Relaxed crystal structures

Ca2AuIn (P4/mmm), relaxed in r2SCAN:
{"group": "P4/mmm", "cell": {"a": 3.602, "c": 7.98}, "sites": [["Ca", "2g", 0, 0, 0.2258], ["Au", "1c", 0.5, 0.5, 0], ["In", "1d", 0.5, 0.5, 0.5]]}

Sr3In2Ge (Cmcm), relaxed in r2SCAN:
{"group": "Cmcm", "cell": {"a": 4.738, "b": 12.307, "c": 13.867}, "sites": [["Sr", "4c", 0, 0.1457, 0.25], ["Sr", "8f", 0, 0.137, 0.5949], ["In", "8f", 0, 0.4264, 0.586], ["Ge", "4c", 0, 0.4358, 0.25]]}

Ni2InGe (Pmmn), relaxed in r2SCAN:
{"group": "Pmmn", "origin": 2, "cell": {"a": 3.82, "b": 5.09, "c": 6.3}, "sites": [["Ni", "4e", 0.25, 0.0028, 0.2042], ["In", "2a", 0.25, 0.25, 0.5828], ["Ge", "2b", 0.25, 0.75, 0.8891]]}

Ca2AuIn (Fm-3m), relaxed in r2SCAN:
{"group": "Fm-3m", "cell": {"a": 7.44}, "sites": [["Ca", "8c", 0.25, 0.25, 0.25], ["Au", "4a", 0, 0, 0], ["In", "4b", 0.5, 0.5, 0.5]]}
